Relaxed surfaces of ZrNCl (Pmmn)

Miller indices refer to the conventional cell with roughly a = 3.5 Å, b = 4.1 Å, c = 8.0 Å. A slab's termination, or an adsorbate's site, needn't be the most stable one. Unless it was free, the lattice is the bulk crystal's, which may come from another functional.

A (001) slab (4 Cl, 4 N and 4 Zr atoms), relaxed in r2SCAN+rVV10:
12
Lattice="3.5093 0 0 0 4.0832 0 0 0 28.5262" pbc="T T F"
Cl 2.632 1.021 7.325
Zr 0.877 1.021 9.256
N 0.877 3.062 9.853
N 2.632 1.021 10.481
Zr 2.632 3.062 11.077
Cl 0.877 3.062 13.006
Cl 2.632 1.021 15.52
Zr 0.877 1.021 17.449
N 0.877 3.062 18.045
N 2.632 1.021 18.673
Zr 2.632 3.062 19.27
Cl 0.877 3.062 21.201

A (001) slab (6 Cl, 6 N and 6 Zr atoms), relaxed in r2SCAN+rVV10 with the first 6 atoms held:
18
Lattice="3.5093 0 0 0 4.0832 0 0 0 36.4509" pbc="T T F"
Cl 2.632 1.021 15.425
Zr 0.877 1.021 17.332
N 0.877 3.062 17.916
N 2.632 1.021 18.535
Zr 2.632 3.062 19.119
Cl 0.877 3.062 21.026
Cl 2.632 1.021 7.253
Zr 0.877 1.021 9.184
N 0.877 3.062 9.782
N 2.632 1.021 10.408
Zr 2.632 3.062 11.005
Cl 0.877 3.062 12.933
Cl 2.632 1.021 23.518
Zr 0.877 1.021 25.446
N 0.877 3.062 26.043
N 2.632 1.021 26.669
Zr 2.632 3.062 27.267
Cl 0.877 3.062 29.198
